Relaxed structures from a DFT study of V on Co's site at the basal ⟨a⟩ edge dislocation in Co (P63/mmc)

They can include metastable forms and reference structures, such as a clean host or a free molecule. Learned potentials proposed many of the starting structures, and made any amorphous part.

The defect in the perfect supercell (Co255V, net moment 417.9 μB), relaxed in RPBE with the first 22 atoms held:
256
Lattice="20.1267 0 0 10.0633 16.312 0 0 0 8.7151" pbc="T T T"
Co 8.805 6.117 0.726
Co 11.321 6.117 0.726
Co 18.869 10.195 0.726
Co 21.385 10.195 0.726
Co 10.063 0 1.453
Co 10.063 4.078 1.453
Co 20.127 12.234 1.453
Co 10.063 2.039 2.905
Co 10.063 6.117 2.905
Co 20.127 10.195 2.905
Co 20.126 14.273 2.905
Co 8.805 6.117 5.084
Co 11.321 6.117 5.084
Co 18.869 10.195 5.084
Co 21.385 10.195 5.084
Co 10.063 0 5.81
Co 10.063 4.078 5.81
Co 20.127 12.234 5.81
Co 10.063 2.039 7.263
Co 10.063 6.117 7.263
Co 20.127 10.195 7.263
Co 20.126 14.273 7.263
Co 3.78 2.04 0.728
Co 6.293 2.04 0.726
Co 8.807 2.04 0.727
Co 11.321 2.04 0.726
Co 13.835 2.04 0.726
Co 16.348 2.04 0.728
Co 1.272 2.052 0.722
Co 18.856 2.051 0.721
Co 3.774 6.118 0.727
Co 6.29 6.118 0.727
Co 13.837 6.118 0.727
Co 16.353 6.118 0.727
Co 18.869 6.116 0.728
Co 21.384 6.115 0.728
Co 6.29 10.195 0.727
Co 8.806 10.197 0.728
Co 11.321 10.197 0.728
Co 13.838 10.195 0.727
Co 16.354 10.194 0.727
Co 23.9 10.194 0.727
Co 11.335 14.261 0.721
Co 13.843 14.272 0.728
Co 16.356 14.272 0.727
Co 18.87 14.272 0.727
Co 21.385 14.272 0.726
Co 23.898 14.272 0.726
Co 26.412 14.272 0.728
Co 28.919 14.26 0.722
V -0.001 0 1.457
Co 2.537 0 1.453
Co 5.04 0 1.452
Co 7.551 0 1.452
Co 12.574 0 1.452
Co 15.084 0 1.451
Co 17.587 0 1.453
Co 2.518 4.082 1.455
Co 5.032 4.079 1.452
Co 7.547 4.078 1.452
Co 12.577 4.078 1.452
Co 15.092 4.079 1.452
Co 17.606 4.082 1.455
Co 20.125 4.068 1.453
Co 5.03 8.156 1.452
Co 7.546 8.156 1.452
Co 10.062 8.156 1.452
Co 12.577 8.156 1.452
Co 15.093 8.156 1.452
Co 17.61 8.156 1.452
Co 20.125 8.156 1.452
Co 22.641 8.155 1.452
Co 7.543 12.23 1.455
Co 10.062 12.244 1.453
Co 12.581 12.23 1.455
Co 15.096 12.233 1.452
Co 17.611 12.233 1.452
Co 22.641 12.233 1.452
Co 25.155 12.233 1.452
Co 2.508 2.031 2.903
Co 5.032 2.04 2.905
Co 7.548 2.039 2.906
Co 12.579 2.039 2.905
Co 15.095 2.04 2.905
Co 17.62 2.031 2.903
Co 20.127 2.051 2.924
Co 5.032 6.116 2.906
Co 7.548 6.117 2.906
Co 12.579 6.117 2.906
Co 15.095 6.116 2.906
Co 17.611 6.118 2.907
Co 20.127 6.116 2.906
Co 22.643 6.118 2.907
Co 7.548 10.194 2.907
Co 10.064 10.197 2.906
Co 12.579 10.194 2.907
Co 15.095 10.196 2.906
Co 17.611 10.195 2.906
Co 22.643 10.195 2.906
Co 25.159 10.196 2.906
Co 10.064 14.26 2.924
Co 12.571 14.281 2.903
Co 15.096 14.272 2.905
Co 17.611 14.273 2.905
Co 22.643 14.273 2.905
Co 25.159 14.272 2.905
Co 27.683 14.281 2.903
Co 3.778 0 3.631
Co 6.292 0 3.631
Co 8.805 0 3.631
Co 11.319 0 3.631
Co 13.833 0 3.631
Co 16.346 0 3.631
Co 3.772 4.075 3.631
Co 6.288 4.078 3.631
Co 8.804 4.078 3.631
Co 11.32 4.078 3.631
Co 13.835 4.078 3.631
Co 16.351 4.075 3.63
Co 18.864 4.081 3.633
Co 21.386 4.081 3.633
Co 6.288 8.155 3.631
Co 8.804 8.156 3.631
Co 11.319 8.156 3.631
Co 13.836 8.155 3.631
Co 16.351 8.156 3.631
Co 18.867 8.155 3.631
Co 21.383 8.155 3.631
Co 23.899 8.157 3.631
Co 8.801 12.23 3.633
Co 11.323 12.23 3.634
Co 13.836 12.236 3.631
Co 16.352 12.234 3.631
Co 18.868 12.234 3.631
Co 21.384 12.234 3.631
Co 23.899 12.234 3.63
Co 26.415 12.236 3.63
Co 1.268 -0.001 3.651
Co 18.857 -0.001 3.65
Co 1.26 2.04 5.092
Co 3.775 2.04 5.083
Co 6.291 2.039 5.084
Co 8.806 2.039 5.084
Co 11.322 2.039 5.084
Co 13.837 2.039 5.084
Co 16.353 2.039 5.083
Co 18.868 2.039 5.092
Co 3.774 6.117 5.084
Co 6.29 6.117 5.085
Co 13.837 6.117 5.084
Co 16.353 6.117 5.084
Co 18.869 6.116 5.086
Co 21.384 6.116 5.086
Co 6.29 10.195 5.084
Co 8.806 10.196 5.086
Co 11.321 10.196 5.086
Co 13.838 10.195 5.084
Co 16.354 10.195 5.085
Co 23.901 10.195 5.084
Co 8.805 14.273 5.093
Co 11.324 14.272 5.093
Co 13.838 14.273 5.083
Co 16.355 14.273 5.084
Co 18.87 14.273 5.084
Co 21.385 14.273 5.084
Co 23.9 14.273 5.084
Co 26.416 14.272 5.083
Co -0.001 0 5.814
Co 2.523 0 5.813
Co 5.035 0 5.81
Co 7.549 0 5.81
Co 12.576 0 5.809
Co 15.089 0 5.809
Co 17.601 -0.001 5.812
Co 2.516 4.079 5.81
Co 5.031 4.078 5.809
Co 7.547 4.078 5.81
Co 12.578 4.078 5.809
Co 15.093 4.078 5.809
Co 17.608 4.079 5.81
Co 20.125 4.075 5.811
Co 5.03 8.156 5.809
Co 7.546 8.156 5.809
Co 10.062 8.155 5.81
Co 12.578 8.156 5.809
Co 15.093 8.156 5.809
Co 17.609 8.156 5.809
Co 20.125 8.156 5.81
Co 22.641 8.155 5.809
Co 7.545 12.233 5.81
Co 10.062 12.237 5.811
Co 12.579 12.233 5.811
Co 15.095 12.234 5.809
Co 17.61 12.234 5.809
Co 22.641 12.234 5.809
Co 25.156 12.234 5.809
Co 2.521 2.04 7.263
Co 5.034 2.04 7.263
Co 7.549 2.039 7.263
Co 12.578 2.039 7.263
Co 15.094 2.04 7.263
Co 17.607 2.04 7.263
Co 20.127 2.032 7.277
Co 5.032 6.117 7.263
Co 7.548 6.117 7.263
Co 12.579 6.117 7.263
Co 15.095 6.117 7.263
Co 17.61 6.118 7.264
Co 20.127 6.118 7.264
Co 22.643 6.118 7.264
Co 7.547 10.194 7.264
Co 10.064 10.194 7.265
Co 12.58 10.194 7.264
Co 15.096 10.195 7.263
Co 17.611 10.195 7.263
Co 22.643 10.195 7.263
Co 25.158 10.195 7.263
Co 10.064 14.28 7.277
Co 12.584 14.272 7.263
Co 15.098 14.272 7.263
Co 17.613 14.273 7.263
Co 22.642 14.273 7.262
Co 25.157 14.272 7.263
Co 27.671 14.272 7.263
Co 1.269 0.001 7.976
Co 3.78 0 7.989
Co 6.293 0 7.988
Co 8.806 0 7.988
Co 11.319 0 7.988
Co 13.832 0 7.987
Co 16.344 0 7.989
Co 18.855 0 7.975
Co 3.773 4.078 7.99
Co 6.289 4.078 7.988
Co 8.804 4.078 7.988
Co 11.32 4.078 7.988
Co 13.835 4.078 7.988
Co 16.351 4.078 7.989
Co 18.867 4.082 7.986
Co 21.383 4.082 7.986
Co 6.288 8.155 7.988
Co 8.804 8.156 7.989
Co 11.32 8.156 7.989
Co 13.836 8.155 7.988
Co 16.351 8.156 7.988
Co 18.867 8.156 7.989
Co 21.383 8.156 7.989
Co 23.899 8.156 7.988
Co 8.804 12.229 7.986
Co 11.32 12.229 7.986
Co 13.836 12.233 7.989
Co 16.352 12.233 7.988
Co 18.868 12.233 7.988
Co 21.383 12.233 7.988
Co 23.898 12.233 7.988
Co 26.414 12.233 7.989
